Relaxed structures: P63/mmc Ti3SiC2(0001) on I4/mcm TiSb2(112)

13 cells of Ti3SiC2(0001) on 2 of TiSb2(112), with [2-750] along [1-31]; the film is strained by +0.2% and −1.4% in the plane and +0.4% along its normal. The learned potential PET-MAD placed the film on the substrate, for up to three pairs of terminations. DFT then relaxed up to 6 Å on each side of the interface, with the rest of the substrate held and the rest of the film rigid, and the same atoms of each slab alone.

The interface (52 C, 40 Sb, 26 Si and 98 Ti atoms), relaxed in r2SCAN+rVV10:
216
Lattice="5.5371 9.4434 0 -5.5371 9.4434 0 0 0 43.2" pbc="T T F"
Sb -2.247 11.806 7.107
Sb 3.29 11.806 7.107
Sb 1.455 5.618 7.747
Sb -4.091 8.542 7.744
Sb 1.446 8.542 7.744
Sb 1.455 15.062 7.747
Ti -1.243 4.76 8.021
Ti -1.247 9.406 8.022
Ti 4.29 9.406 8.022
Ti -1.243 14.204 8.021
Sb 0.391 2.358 8.47
Sb 0.391 11.802 8.47
Sb -1.244 7.084 9.591
Sb -1.244 16.527 9.591
Ti 0.252 4.703 10.362
Ti -5.281 9.465 10.36
Ti 0.256 9.465 10.36
Sb -2.529 10.364 10.36
Sb 3.008 10.364 10.36
Sb -2.533 13.241 10.352
Sb 3.004 13.241 10.352
Ti 0.252 14.146 10.362
Sb -3.742 7.083 11.065
Sb 1.795 7.083 11.065
Sb 0.228 2.362 12.065
Sb 0.228 11.806 12.065
Ti 1.76 4.722 12.818
Sb -1.008 5.648 12.818
Sb -1.008 8.517 12.818
Sb 4.529 8.517 12.818
Ti -3.777 9.443 12.818
Ti 1.76 9.443 12.818
Ti 1.76 14.165 12.818
Sb -1.008 15.092 12.818
Sb -2.252 11.802 13.526
Sb 3.314 11.802 13.638
Sb -3.827 7.081 14.505
Sb 1.706 7.101 14.511
Sb 0.46 0.932 15.182
Sb 0.449 3.821 15.248
Sb 0.489 13.262 15.194
Ti -2.292 4.735 15.335
Ti -2.276 9.426 15.289
Ti 3.256 9.454 15.346
Sb 0.52 10.354 15.257
Ti -2.299 14.196 15.259
Sb -0.718 16.554 16.019
Sb -0.709 7.07 16.05
Sb -2.179 11.784 16.883
Ti -0.83 14.254 17.598
Ti -0.468 9.275 17.744
Ti 5.136 9.387 17.678
Sb 3.405 11.762 17.721
Ti -0.76 4.803 17.763
Sb 2.015 15.1 17.939
Sb 2.031 5.523 18.006
Sb -3.235 8.593 17.96
Sb 2.477 8.543 18.094
Sb 0.905 2.323 18.163
Sb 0.47 11.924 18.221
Ti 0.311 5.702 20.342
Ti 3.317 6.448 20.311
Ti -1.789 7.909 20.324
Ti -4.022 10.048 20.333
Ti -3.088 12.994 20.298
Ti 0.735 16.595 20.272
Ti -0.59 2.805 20.363
Ti -2.599 4.967 20.405
Ti 1.105 8.629 20.414
Ti 4.114 9.324 20.373
Ti -0.948 10.784 20.381
Ti 2.028 11.503 20.421
Ti -0.068 13.706 20.365
C -0.13 1.107 21.448
C 0.754 4.008 21.406
C -1.373 6.198 21.433
C 1.605 6.918 21.411
C -3.523 8.349 21.395
C -2.685 11.277 21.368
C -1.798 14.187 21.402
C 1.194 14.923 21.427
C -0.946 17.083 21.407
C -0.57 9.108 21.482
C 2.426 9.808 21.459
C 0.321 11.997 21.482
C 3.289 12.719 21.473
Ti 1.165 2.319 22.719
Ti -0.944 4.496 22.749
Ti 2.03 5.22 22.717
Ti -3.09 6.683 22.723
Ti -0.118 7.397 22.738
Ti 2.874 8.113 22.737
Ti -2.258 9.584 22.723
Ti -1.393 12.492 22.722
Ti 1.593 13.215 22.748
Ti -0.533 15.397 22.715
Ti 0.311 18.288 22.724
Ti 0.727 10.305 22.762
Ti 3.731 11.024 22.752
C -0.532 2.8 24.005
C -2.663 4.984 24.011
C 0.324 5.706 24.005
C 3.299 6.428 24.001
C -1.817 7.887 24.005
C 1.169 8.609 24.013
C 4.152 9.33 24.008
C -3.947 10.065 24.001
C -0.972 10.793 24.011
C 2.019 11.517 24.018
C -3.091 12.969 23.998
C -0.114 13.699 24.005
C 0.744 16.601 23.998
Ti -0.108 1.104 25.115
Ti 0.744 4.01 25.115
Ti -1.386 6.189 25.115
Ti 1.596 6.915 25.115
Ti -3.515 8.368 25.115
Ti -0.534 9.095 25.115
Ti 2.447 9.821 25.115
Ti -2.664 11.274 25.115
Ti 0.318 12 25.115
Ti 3.299 12.727 25.115
Ti -1.812 14.18 25.115
Ti 1.17 14.906 25.115
Ti -0.96 17.085 25.115
Si 1.179 2.312 27.146
Si -0.95 4.491 27.146
Si 2.031 5.218 27.146
Si -3.08 6.671 27.146
Si -0.099 7.397 27.146
Si 2.883 8.123 27.146
Si -2.228 9.576 27.146
Si 0.753 10.303 27.146
Si 3.735 11.029 27.146
Si -1.376 12.482 27.146
Si 1.605 13.208 27.146
Si -0.525 15.387 27.146
Si 0.327 18.293 27.146
Ti -0.102 1.108 29.178
Ti 0.75 4.013 29.178
Ti -1.379 6.193 29.178
Ti 1.602 6.919 29.178
Ti -3.509 8.372 29.178
Ti -0.527 9.098 29.178
Ti 2.454 9.825 29.178
Ti -2.657 11.277 29.178
Ti 0.324 12.004 29.178
Ti 3.306 12.73 29.178
Ti -1.805 14.183 29.178
Ti 1.176 14.909 29.178
Ti -0.953 17.089 29.178
C -0.529 2.803 30.294
C -2.659 4.983 30.294
C 0.323 5.709 30.294
C 3.304 6.435 30.294
C -1.807 7.888 30.294
C 1.175 8.615 30.294
C 4.156 9.341 30.294
C -3.936 10.068 30.294
C -0.955 10.794 30.294
C 2.027 11.52 30.294
C -3.085 12.973 30.294
C -0.103 13.7 30.294
C 0.749 16.605 30.294
Ti 1.172 2.322 31.583
Ti -0.958 4.501 31.583
Ti 2.024 5.228 31.583
Ti -3.087 6.681 31.583
Ti -0.106 7.407 31.583
Ti 2.876 8.133 31.583
Ti -2.236 9.586 31.583
Ti 0.746 10.313 31.583
Ti 3.727 11.039 31.583
Ti -1.384 12.492 31.583
Ti 1.598 13.218 31.583
Ti -0.532 15.398 31.583
Ti 0.32 18.303 31.583
C -0.106 1.11 32.863
C 0.746 4.016 32.863
C -1.384 6.195 32.863
C 1.598 6.921 32.863
C -3.513 8.374 32.863
C -0.532 9.101 32.863
C 2.45 9.827 32.863
C -2.661 11.28 32.863
C 0.32 12.006 32.863
C 3.301 12.733 32.863
C -1.81 14.185 32.863
C 1.172 14.912 32.863
C -0.958 17.091 32.863
Ti -0.533 2.809 33.988
Ti -2.663 4.988 33.988
Ti 0.319 5.714 33.988
Ti 3.3 6.441 33.988
Ti -1.811 7.894 33.988
Ti 1.17 8.62 33.988
Ti 4.152 9.346 33.988
Ti -3.941 10.073 33.988
Ti -0.959 10.799 33.988
Ti 2.022 11.526 33.988
Ti -3.089 12.979 33.988
Ti -0.107 13.705 33.988
Ti 0.744 16.611 33.988
Si 1.16 2.33 36.114
Si -0.969 4.51 36.114
Si 2.012 5.236 36.114
Si -3.099 6.689 36.114
Si -0.118 7.415 36.114
Si 2.864 8.142 36.114
Si -2.247 9.595 36.114
Si 0.734 10.321 36.114
Si 3.716 11.047 36.114
Si -1.395 12.5 36.114
Si 1.586 13.227 36.114
Si -0.543 15.406 36.114
Si 0.308 18.312 36.114

The strained slab of P63/mmc Ti3SiC2(0001) alone (52 C, 26 Si and 78 Ti atoms), relaxed in r2SCAN+rVV10:
156
Lattice="5.5371 9.4434 0 -5.5371 9.4434 0 0 0 28.8" pbc="T T F"
Ti -0.527 2.83 6.536
Ti -2.656 5.009 6.536
Ti 0.325 5.736 6.536
Ti 3.307 6.462 6.536
Ti -1.804 7.915 6.535
Ti 1.177 8.642 6.536
Ti 4.159 9.368 6.536
Ti -3.934 10.094 6.536
Ti -0.952 10.821 6.536
Ti 2.029 11.547 6.536
Ti -3.082 13 6.536
Ti -0.101 13.726 6.536
Ti 0.751 16.632 6.536
C -0.098 1.131 7.579
C 0.754 4.037 7.58
C -1.376 6.216 7.58
C 1.606 6.942 7.58
C -3.505 8.395 7.58
C -0.524 9.121 7.58
C 2.458 9.848 7.58
C -2.653 11.3 7.58
C 0.328 12.027 7.58
C 3.31 12.754 7.58
C -1.801 14.206 7.58
C 1.18 14.933 7.579
C -0.95 17.112 7.58
Ti 1.179 2.341 8.911
Ti -0.95 4.521 8.911
Ti 2.031 5.247 8.911
Ti -3.08 6.7 8.911
Ti -0.099 7.426 8.911
Ti 2.883 8.153 8.911
Ti -2.228 9.605 8.911
Ti 0.753 10.332 8.911
Ti 3.735 11.058 8.911
Ti -1.376 12.511 8.911
Ti 1.605 13.238 8.911
Ti -0.524 15.417 8.911
Ti 0.327 18.323 8.911
C -0.524 2.826 10.177
C -2.654 5.005 10.177
C 0.328 5.731 10.177
C 3.309 6.458 10.177
C -1.802 7.911 10.177
C 1.179 8.637 10.177
C 4.161 9.363 10.177
C -3.932 10.09 10.177
C -0.95 10.816 10.177
C 2.031 11.543 10.177
C -3.08 12.995 10.176
C -0.098 13.722 10.177
C 0.754 16.628 10.176
Ti -0.097 1.129 11.284
Ti 0.755 4.035 11.284
Ti -1.375 6.214 11.284
Ti 1.607 6.94 11.284
Ti -3.504 8.393 11.284
Ti -0.523 9.12 11.284
Ti 2.459 9.846 11.284
Ti -2.652 11.299 11.284
Ti 0.329 12.025 11.284
Ti 3.311 12.752 11.284
Ti -1.801 14.204 11.284
Ti 1.181 14.931 11.284
Ti -0.949 17.11 11.284
Si 1.19 2.337 13.315
Si -0.939 4.516 13.315
Si 2.042 5.243 13.315
Si -3.069 6.696 13.315
Si -0.087 7.422 13.315
Si 2.894 8.148 13.315
Si -5.199 8.875 13.315
Si -2.217 9.601 13.315
Si 0.765 10.328 13.315
Si 3.746 11.054 13.315
Si -1.365 12.507 13.315
Si 1.616 13.233 13.315
Si -0.513 15.412 13.315
Ti -0.09 1.133 15.347
Ti 0.761 4.038 15.347
Ti -1.368 6.218 15.347
Ti 1.613 6.944 15.347
Ti -3.498 8.397 15.347
Ti -0.516 9.123 15.347
Ti 2.465 9.85 15.347
Ti -2.646 11.302 15.347
Ti 0.336 12.029 15.347
Ti 3.317 12.755 15.347
Ti -1.794 14.208 15.347
Ti 1.187 14.934 15.347
Ti -0.942 17.114 15.347
C -0.518 2.828 16.463
C -2.647 5.008 16.463
C 0.334 5.734 16.463
C 3.316 6.46 16.463
C -1.796 7.913 16.463
C 1.186 8.64 16.463
C 4.167 9.366 16.463
C -3.925 10.092 16.463
C -0.944 10.819 16.463
C 2.038 11.545 16.463
C -3.073 12.998 16.463
C -0.092 13.725 16.463
C 0.76 16.63 16.463
Ti 1.183 2.347 17.753
Ti -0.947 4.526 17.753
Ti 2.035 5.253 17.753
Ti -3.076 6.705 17.753
Ti -0.095 7.432 17.753
Ti 2.887 8.158 17.753
Ti -5.206 8.885 17.753
Ti -2.224 9.611 17.753
Ti 0.757 10.338 17.753
Ti 3.739 11.064 17.753
Ti -1.373 12.517 17.753
Ti 1.609 13.243 17.753
Ti -0.521 15.422 17.753
C -0.095 1.135 19.032
C 0.757 4.041 19.032
C -1.373 6.22 19.032
C 1.609 6.946 19.032
C -3.502 8.399 19.032
C -0.521 9.126 19.032
C 2.461 9.852 19.032
C -2.65 11.305 19.032
C 0.331 12.031 19.032
C 3.313 12.758 19.032
C -1.798 14.21 19.032
C 1.183 14.937 19.032
C -0.947 17.116 19.032
Ti -0.522 2.834 20.157
Ti -2.652 5.013 20.157
Ti 0.33 5.739 20.157
Ti 3.311 6.466 20.157
Ti -1.8 7.919 20.157
Ti 1.182 8.645 20.157
Ti 4.163 9.371 20.157
Ti -3.93 10.098 20.157
Ti -0.948 10.824 20.157
Ti 2.033 11.551 20.157
Ti -3.078 13.004 20.157
Ti -0.096 13.73 20.157
Ti 0.756 16.636 20.157
Si 1.171 2.356 22.283
Si -0.958 4.535 22.283
Si 2.023 5.261 22.283
Si -3.088 6.714 22.283
Si -0.106 7.44 22.283
Si 2.875 8.167 22.283
Si -2.236 9.62 22.283
Si 0.746 10.346 22.283
Si 3.727 11.072 22.283
Si -1.384 12.525 22.283
Si 1.597 13.252 22.283
Si -0.532 15.431 22.283
Si 0.32 18.337 22.283

The interface (52 C, 40 Sb, 26 Si and 98 Ti atoms), relaxed in r2SCAN+rVV10:
216
Lattice="5.5371 9.4434 0 -5.5371 9.4434 0 0 0 43.2" pbc="T T F"
Sb 1.532 5.572 7.205
Sb -4.014 8.592 7.201
Sb 1.523 8.592 7.201
Sb 1.532 15.016 7.205
Ti -1.166 4.785 7.529
Ti -1.168 9.379 7.526
Ti 4.369 9.379 7.526
Ti -1.166 14.228 7.529
Sb -0.028 2.358 7.962
Sb -0.028 11.802 7.962
Sb -1.208 7.084 9.094
Sb -1.209 16.527 9.094
Ti 0.243 4.698 9.822
Ti -5.291 9.471 9.819
Ti 0.246 9.471 9.819
Sb -2.548 10.373 9.785
Sb 2.989 10.373 9.785
Sb -2.552 13.233 9.778
Sb 2.985 13.233 9.778
Ti 0.243 14.141 9.822
Sb -3.725 7.083 10.543
Sb 1.812 7.083 10.543
Sb 0.231 2.362 11.537
Sb 0.231 11.806 11.537
Ti 1.76 4.722 12.281
Sb -1.008 5.648 12.281
Sb -1.008 8.517 12.281
Sb 4.529 8.517 12.281
Ti -3.777 9.443 12.281
Ti 1.76 9.443 12.281
Ti 1.76 14.165 12.281
Sb -1.008 15.092 12.281
Sb -2.231 11.804 13.03
Sb 3.306 11.804 13.03
Sb -3.802 7.104 13.981
Sb 1.75 7.053 14.034
Sb -4.963 10.362 14.636
Sb 0.535 3.779 14.688
Ti -2.283 4.747 14.719
Ti 3.204 9.442 14.697
Ti -2.266 9.442 14.773
Sb 0.48 10.399 14.813
Sb 0.456 13.273 14.81
Ti -2.298 14.142 14.791
Sb -0.785 7.079 15.292
Sb -0.802 16.522 15.335
Sb 3.301 11.802 16.155
Ti 4.904 9.649 16.94
Ti -0.682 4.369 17.183
Ti -0.251 9.404 17.344
Ti -0.513 14.296 17.373
Sb 2.16 4.998 17.745
Sb -3.28 5.662 17.792
Sb -2.936 8.652 17.791
Sb -1.683 11.734 17.903
Sb 0.776 2.08 18.119
Sb 2.39 9.126 18.065
Sb 1.251 12.148 18.066
Sb -0.155 6.822 18.178
Sb -0.625 16.816 18.284
Ti -4.285 9.323 20.233
Ti -0.827 2.081 20.318
Ti 0.081 4.968 20.265
Ti 3.1 5.738 20.284
Ti -2.093 7.135 20.257
Ti 0.93 7.924 20.349
Ti -1.267 10.037 20.257
Ti -3.338 12.264 20.309
Ti -0.403 12.947 20.305
Ti 2.587 13.657 20.281
Ti 3.838 8.616 20.405
Ti 1.709 10.739 20.363
Ti 0.491 15.792 20.381
C -1.642 5.444 21.334
C -2.961 10.528 21.33
C 0.471 3.272 21.377
C 1.348 6.183 21.355
C -3.791 7.624 21.353
C -0.826 8.35 21.364
C 5.148 9.827 21.383
C 0.014 11.245 21.381
C 3.007 11.979 21.373
C -2.076 13.462 21.378
C 0.918 14.118 21.399
C 2.166 9.09 21.486
C -1.214 16.347 21.455
Ti 0.901 1.579 22.673
Ti -1.23 3.76 22.672
Ti 1.753 4.487 22.676
Ti -3.343 5.925 22.686
Ti -0.383 6.655 22.671
Ti 2.602 7.376 22.709
Ti -2.523 8.835 22.659
Ti 0.445 9.561 22.697
Ti 3.45 10.301 22.708
Ti -1.67 11.734 22.681
Ti 1.315 12.461 22.695
Ti -0.804 14.642 22.699
Ti 0.058 17.554 22.694
C 0.045 4.965 23.948
C -2.084 7.142 23.945
C -0.806 2.062 23.959
C 3.027 5.685 23.965
C 0.892 7.865 23.963
C 3.881 8.596 23.969
C -4.212 9.322 23.952
C -1.245 10.046 23.953
C 1.741 10.773 23.968
C -3.366 12.228 23.954
C -0.386 12.949 23.958
C 2.603 13.678 23.951
C 0.48 15.857 23.962
Ti 0.471 3.265 25.066
Ti -1.658 5.445 25.066
Ti 1.323 6.171 25.066
Ti -3.788 7.624 25.066
Ti -0.806 8.35 25.066
Ti 2.175 9.077 25.066
Ti 5.157 9.803 25.066
Ti -2.936 10.53 25.066
Ti 0.045 11.256 25.066
Ti 3.027 11.982 25.066
Ti -2.084 13.435 25.066
Ti 0.897 14.162 25.066
Ti -1.232 16.341 25.066
Si 0.907 1.568 27.098
Si -1.223 3.747 27.098
Si 1.759 4.473 27.098
Si -3.353 5.926 27.098
Si -0.371 6.653 27.098
Si 2.611 7.379 27.098
Si -2.501 8.832 27.098
Si 0.481 9.558 27.098
Si 3.462 10.285 27.098
Si -1.649 11.738 27.098
Si 1.333 12.464 27.098
Si -0.797 14.643 27.098
Si 0.055 17.549 27.098
Ti 0.478 3.269 29.13
Ti -1.652 5.448 29.13
Ti 1.33 6.175 29.13
Ti -3.781 7.628 29.13
Ti -0.8 8.354 29.13
Ti 2.182 9.08 29.13
Ti 5.163 9.807 29.13
Ti -2.929 10.533 29.13
Ti 0.052 11.259 29.13
Ti 3.034 11.986 29.13
Ti -2.078 13.439 29.13
Ti 0.904 14.165 29.13
Ti -1.226 16.344 29.13
C -0.801 2.059 30.245
C 0.05 4.965 30.245
C 3.032 5.691 30.245
C -2.079 7.144 30.245
C 0.902 7.87 30.245
C 3.884 8.597 30.245
C -4.209 9.323 30.245
C -1.227 10.05 30.245
C 1.754 10.776 30.245
C -3.357 12.229 30.245
C -0.375 12.955 30.245
C 2.606 13.682 30.245
C 0.476 15.861 30.245
Ti 0.899 1.578 31.535
Ti -1.23 3.757 31.535
Ti 1.751 4.483 31.535
Ti -3.36 5.936 31.535
Ti -0.378 6.663 31.535
Ti 2.603 7.389 31.535
Ti -2.508 8.842 31.535
Ti 0.474 9.568 31.535
Ti 3.455 10.295 31.535
Ti -1.656 11.748 31.535
Ti 1.325 12.474 31.535
Ti -0.804 14.653 31.535
Ti 0.048 17.559 31.535
C 0.473 3.271 32.814
C -1.656 5.451 32.814
C 1.325 6.177 32.814
C -3.786 7.63 32.814
C -0.804 8.356 32.814
C 2.177 9.083 32.814
C 5.159 9.809 32.814
C -2.934 10.536 32.814
C 0.048 11.262 32.814
C 3.029 11.988 32.814
C -2.082 13.441 32.814
C 0.899 14.168 32.814
C -1.23 16.347 32.814
Ti -0.806 2.064 33.94
Ti 0.046 4.97 33.94
Ti 3.028 5.697 33.94
Ti -2.084 7.149 33.94
Ti 0.898 7.876 33.94
Ti 3.879 8.602 33.94
Ti -4.213 9.329 33.94
Ti -1.232 10.055 33.94
Ti 1.75 10.781 33.94
Ti -3.361 12.234 33.94
Ti -0.38 12.961 33.94
Ti 2.602 13.687 33.94
Ti 0.472 15.866 33.94
Si 0.888 1.586 36.065
Si -1.242 3.765 36.065
Si 1.74 4.492 36.065
Si -3.371 5.945 36.065
Si -0.39 6.671 36.065
Si 2.592 7.397 36.065
Si -2.52 8.85 36.065
Si 0.462 9.577 36.065
Si 3.443 10.303 36.065
Si -1.668 11.756 36.065
Si 1.314 12.482 36.065
Si -0.816 14.662 36.065
Si 0.036 17.567 36.065

The interface (52 C, 40 Sb, 26 Si and 98 Ti atoms), relaxed in r2SCAN+rVV10:
216
Lattice="5.5371 9.4434 0 -5.5371 9.4434 0 0 0 43.2" pbc="T T F"
Sb 1.684 4.616 6.56
Sb 1.684 14.059 6.56
Ti -1.042 4.641 6.929
Ti -1.042 14.084 6.929
Sb 0.044 2.223 7.297
Sb 0.044 11.666 7.297
Sb -1.028 7.08 8.237
Sb -1.028 16.524 8.237
Ti -5.277 9.492 9.117
Ti 0.26 9.492 9.117
Sb -2.541 10.297 9.072
Sb 2.996 10.297 9.072
Ti 0.269 4.645 9.213
Sb -2.485 13.171 9.198
Sb 3.052 13.171 9.198
Ti 0.27 14.089 9.213
Sb -3.696 7.092 9.664
Sb 1.841 7.092 9.664
Sb 0.253 2.337 10.883
Sb 0.253 11.781 10.883
Ti 1.77 4.754 11.587
Sb -1.001 5.654 11.609
Sb -1.035 8.521 11.552
Sb 4.502 8.521 11.552
Ti -3.794 9.414 11.588
Ti 1.743 9.414 11.588
Ti 1.77 14.198 11.587
Sb -1.001 15.098 11.609
Sb -2.231 11.804 12.338
Sb 3.306 11.804 12.338
Sb -3.809 7.112 13.306
Sb 1.654 7.093 13.301
Sb 0.503 3.747 14.043
Ti -2.28 4.679 13.983
Ti 3.196 9.44 13.985
Ti -2.276 14.119 13.988
Ti -2.266 9.499 14.066
Sb 0.432 13.177 14.082
Sb 0.474 10.326 14.231
Sb -4.951 10.3 14.254
Sb -0.818 16.541 14.687
Sb -0.896 7.144 14.864
Sb 3.595 11.701 15.874
Sb 1.834 14.788 16.218
Sb 1.87 5.458 16.328
Sb -2.305 11.602 16.299
Ti -0.891 4.764 16.433
Ti -0.925 14.34 16.425
Sb 1.941 8.45 16.473
Ti 4.586 9.244 16.481
Ti -0.745 9.13 17.01
Ti 1.194 3.799 18.466
Sb -3.109 8.178 18.635
Sb -1.029 16.725 18.607
Sb 0.363 1.025 18.669
Sb -0.197 6.666 18.706
Sb 0.931 10.557 18.714
Ti 1.12 14.777 18.702
Sb -1.812 3.524 18.772
Sb -1.425 13.292 18.89
Ti 4.373 9.162 20.939
Ti -0.289 2.639 20.972
Ti -2.477 4.846 21.04
Ti 0.539 5.487 21.038
Ti 3.549 6.203 20.973
Ti -1.595 7.711 21.018
Ti 1.36 8.442 20.952
Ti -3.718 9.894 21.002
Ti -0.753 10.655 21.016
Ti 2.251 11.363 20.968
Ti 0.972 16.409 20.959
Ti -2.89 12.797 21.071
Ti 0.13 13.519 21.086
C 3.074 7.943 22.008
C -5.019 8.69 22.032
C 3.944 10.854 22.027
C -0.755 4.327 22.101
C 2.239 5.042 22.099
C -2.872 6.534 22.095
C 0.121 7.234 22.089
C -2.015 9.416 22.066
C 0.951 10.128 22.066
C -4.162 11.573 22.1
C -1.168 12.304 22.143
C 1.836 13.031 22.096
C -0.321 15.225 22.098
Ti 0.094 0.927 23.367
Ti 0.949 3.827 23.401
Ti -1.166 6.023 23.391
Ti 1.819 6.749 23.365
Ti -3.311 8.202 23.377
Ti -0.317 8.923 23.376
Ti 2.664 9.647 23.353
Ti -2.455 11.095 23.394
Ti 0.545 11.816 23.393
Ti 3.521 12.548 23.379
Ti -1.593 14.009 23.402
Ti 1.386 14.746 23.402
Ti -0.749 16.919 23.361
C 1.387 8.438 24.648
C 4.36 9.161 24.645
C 0.952 16.433 24.648
C -0.323 2.62 24.652
C -2.448 4.805 24.657
C 0.534 5.535 24.657
C 3.513 6.264 24.654
C -1.597 7.715 24.655
C -3.732 9.888 24.655
C -0.745 10.611 24.661
C 2.239 11.335 24.651
C -2.878 12.794 24.663
C 0.11 13.52 24.663
Ti -0.748 4.321 25.762
Ti 2.233 5.048 25.762
Ti -2.878 6.5 25.762
Ti 0.104 7.227 25.762
Ti 3.085 7.953 25.762
Ti -5.008 8.68 25.762
Ti -2.026 9.406 25.762
Ti 0.956 10.132 25.762
Ti 3.937 10.859 25.762
Ti -4.156 11.585 25.762
Ti -1.174 12.312 25.762
Ti 1.807 13.038 25.762
Ti -0.322 15.217 25.762
Si 0.094 0.934 27.794
Si 0.946 3.84 27.794
Si -1.184 6.019 27.794
Si 1.798 6.745 27.794
Si -3.313 8.198 27.794
Si -0.332 8.924 27.794
Si 2.65 9.651 27.794
Si -2.462 11.104 27.794
Si 0.52 11.83 27.794
Si 3.502 12.556 27.794
Si -1.61 14.009 27.794
Si 1.372 14.736 27.794
Si -0.758 16.915 27.794
Ti -0.755 4.317 29.826
Ti 2.227 5.044 29.826
Ti -2.884 6.497 29.826
Ti 0.097 7.223 29.826
Ti 3.079 7.949 29.826
Ti -5.014 8.676 29.826
Ti -2.033 9.402 29.826
Ti 0.949 10.129 29.826
Ti 3.93 10.855 29.826
Ti -4.162 11.582 29.826
Ti -1.181 12.308 29.826
Ti 1.801 13.034 29.826
Ti -0.329 15.214 29.826
C -0.327 2.622 30.941
C -2.457 4.801 30.941
C 0.524 5.527 30.941
C 3.506 6.254 30.941
C -1.605 7.707 30.941
C 1.376 8.433 30.941
C 4.358 9.16 30.941
C -3.735 9.886 30.941
C -0.753 10.612 30.941
C 2.228 11.339 30.941
C -2.883 12.792 30.941
C 0.099 13.518 30.941
C 0.95 16.424 30.941
Ti 0.101 0.924 32.231
Ti 0.953 3.829 32.231
Ti -1.176 6.009 32.231
Ti 1.805 6.735 32.231
Ti -3.306 8.188 32.231
Ti -0.325 8.914 32.231
Ti 2.657 9.641 32.231
Ti -2.454 11.094 32.231
Ti 0.527 11.82 32.231
Ti 3.509 12.546 32.231
Ti -1.602 13.999 32.231
Ti 1.379 14.726 32.231
Ti -0.75 16.905 32.231
C -0.75 4.315 33.51
C 2.231 5.042 33.51
C -2.88 6.494 33.51
C 0.101 7.221 33.51
C 3.083 7.947 33.51
C -5.01 8.674 33.51
C -2.028 9.4 33.51
C 0.953 10.126 33.51
C 3.935 10.853 33.51
C -4.158 11.579 33.51
C -1.176 12.306 33.51
C 1.805 13.032 33.51
C -0.325 15.211 33.51
Ti -0.323 2.616 34.636
Ti -2.453 4.796 34.636
Ti 0.529 5.522 34.636
Ti 3.51 6.248 34.636
Ti -1.601 7.701 34.636
Ti 1.381 8.428 34.636
Ti 4.362 9.154 34.636
Ti -3.73 9.881 34.636
Ti -0.749 10.607 34.636
Ti 2.233 11.333 34.636
Ti -2.878 12.786 34.636
Ti 0.103 13.513 34.636
Ti 0.955 16.418 34.636
Si 0.113 0.915 36.761
Si 0.965 3.821 36.761
Si -1.165 6 36.761
Si 1.817 6.727 36.761
Si -3.294 8.18 36.761
Si -0.313 8.906 36.761
Si 2.669 9.632 36.761
Si -2.443 11.085 36.761
Si 0.539 11.812 36.761
Si 3.521 12.538 36.761
Si -1.591 13.991 36.761
Si 1.391 14.717 36.761
Si -0.739 16.896 36.761
